Relaxed structures: MgMnCr4Se8

One point defect at a time was put into MgMnCr4Se8: Cr vacancy; Mg interstitial. The perfect cell has 28 atoms. Its lattice was held, and the atoms relaxed.

MgMnCr4Se8 (F-43m), spin-polarized, relaxed in PBEsol:
{"group": "F-43m", "cell": {"a": 10.548}, "sites": [["Cr", "16e", 0.1252, 0.1252, 0.3748], ["Mg", "4a", 0, 0, 0], ["Mn", "4d", 0.25, 0.25, 0.75], ["Se", "16e", 0.1144, 0.1144, 0.6144], ["Se", "16e", 0.1382, 0.1382, 0.1382]]}

A neutral Cr vacancy in MgMnCr4Se8 (F-43m), 28-atom cell, spin-polarized, relaxed in r2SCAN:
27
Lattice="-5.3435 0 5.3435 -5.3435 0 -5.3435 0 -10.6871 0" pbc="T T T"
Mg -5.315 -0.034 -5.315
Se -4.136 -4.044 -4.136
Cr -6.657 -4.029 -3.995
Se -3.863 -9.285 -3.863
Mn -2.697 -2.663 -2.697
Se -1.461 -9.232 -1.461
Cr -4.002 -9.303 -1.388
Se -3.833 -6.845 -1.398
Se -6.791 -3.894 -1.447
Cr -1.339 -6.696 -1.339
Cr -9.338 -4.029 -1.314
Cr -6.679 -1.338 -1.336
Se -6.584 -9.443 -1.241
Se -1.223 -4.117 -1.223
Se -4.124 -1.219 -1.214
Mg -5.302 -5.373 0.041
Se -4.131 -9.478 1.212
Se -1.338 -6.539 1.203
Se -6.558 -1.219 1.219
Cr -6.732 -9.303 1.341
Cr -4.003 -1.34 1.341
Se -6.742 -6.845 1.511
Se -3.861 -3.856 1.482
Se -1.474 -1.476 1.474
Mn -2.703 -7.978 2.641
Se -3.869 -1.476 3.869
Se -4.14 -6.539 4.006

A neutral Cr vacancy in MgMnCr4Se8 (F-43m), 28-atom cell, spin-polarized, relaxed in PBEsol:
27
Lattice="-5.2739 0 5.2739 -5.2739 0 -5.2739 0 -10.5482 0" pbc="T T T"
Mg -5.261 -0.055 -5.261
Se -4.067 -3.955 -4.067
Cr -6.549 -3.995 -3.924
Se -3.813 -9.177 -3.813
Se -6.736 -1.481 -3.796
Mn -2.648 -2.616 -2.648
Se -1.458 -9.094 -1.458
Se -3.789 -6.75 -1.48
Se -9.07 -1.481 -1.462
Cr -3.956 -9.159 -1.389
Se -6.688 -3.846 -1.414
Cr -1.328 -6.607 -1.328
Cr -9.198 -3.995 -1.275
Cr -6.579 -1.324 -1.305
Se -6.509 -9.318 -1.235
Se -1.197 -4.059 -1.197
Se -4.054 -1.194 -1.19
Mg -5.198 -5.356 0.076
Se -4.083 -9.335 1.191
Se -1.349 -6.462 1.188
Se -6.464 -1.194 1.22
Cr -6.663 -9.159 1.318
Cr -3.944 -1.314 1.33
Se -6.754 -6.75 1.485
Se -3.784 -3.793 1.49
Mn -2.672 -7.872 2.602
Se -4.086 -6.462 3.925

A neutral Mg interstitial in MgMnCr4Se8 (F-43m), 28-atom cell, spin-polarized, relaxed in r2SCAN:
{"group": "C2", "cell": {"a": 10.687, "b": 10.687, "c": 10.687, "beta": 90.0}, "sites": [["Cr", "4c", 0.1246, 0.8852, 0.8734], ["Cr", "4c", 0.1263, 0.3778, 0.3754], ["Cr", "4c", 0.1274, 0.6317, 0.6303], ["Cr", "4c", 0.1288, 0.1372, 0.1265], ["Mg", "2b", 0, 0.005, 0.5], ["Mg", "4c", 0.1091, 0.4115, 0.888], ["Mn", "4c", 0.236, 0.7437, 0.2574], ["Se", "4c", 0.1101, 0.6142, 0.3921], ["Se", "4c", 0.1139, 0.1299, 0.885], ["Se", "4c", 0.1168, 0.3884, 0.6262], ["Se", "4c", 0.1224, 0.896, 0.1151], ["Se", "4c", 0.131, 0.375, 0.129], ["Se", "4c", 0.1343, 0.6465, 0.8678], ["Se", "4c", 0.1364, 0.142, 0.3622], ["Se", "4c", 0.1368, 0.8687, 0.6368]]}

A neutral Mg interstitial in MgMnCr4Se8 (F-43m), 28-atom cell, spin-polarized, relaxed in PBEsol:
29
Lattice="-5.2739 0 5.2739 -5.2739 0 -5.2739 0 -10.5482 0" pbc="T T T"
Mn -7.818 -7.978 -2.614
Mn -2.73 -2.57 -2.615
Se -3.852 -6.677 -1.542
Se -6.696 -3.871 -1.541
Cr -3.944 -9.195 -1.389
Cr -6.603 -1.354 -1.389
Se -6.447 -9.389 -1.237
Se -4.101 -1.159 -1.237
Mg -4.092 -6.443 0.977
Mg -6.456 -4.106 0.977
Se -1.245 -6.502 1.114
Se -9.303 -4.046 1.114
Se -4.038 -9.304 1.167
Cr -9.226 -6.591 1.222
Cr -1.322 -3.958 1.222
Se -6.509 -1.244 1.167
Cr -6.586 -9.238 1.261
Se -6.679 -6.697 1.338
Se -3.869 -3.851 1.338
Cr -3.961 -1.31 1.261
Se -9.079 -9.081 1.389
Se -1.469 -1.468 1.389
Se -6.727 -9.084 3.75
Se -3.821 -1.464 3.75
Cr -6.621 -6.603 3.85
Cr -3.927 -3.945 3.85
Se -4.069 -6.489 3.928
Se -6.479 -4.059 3.929
Mg -5.274 0 5.216
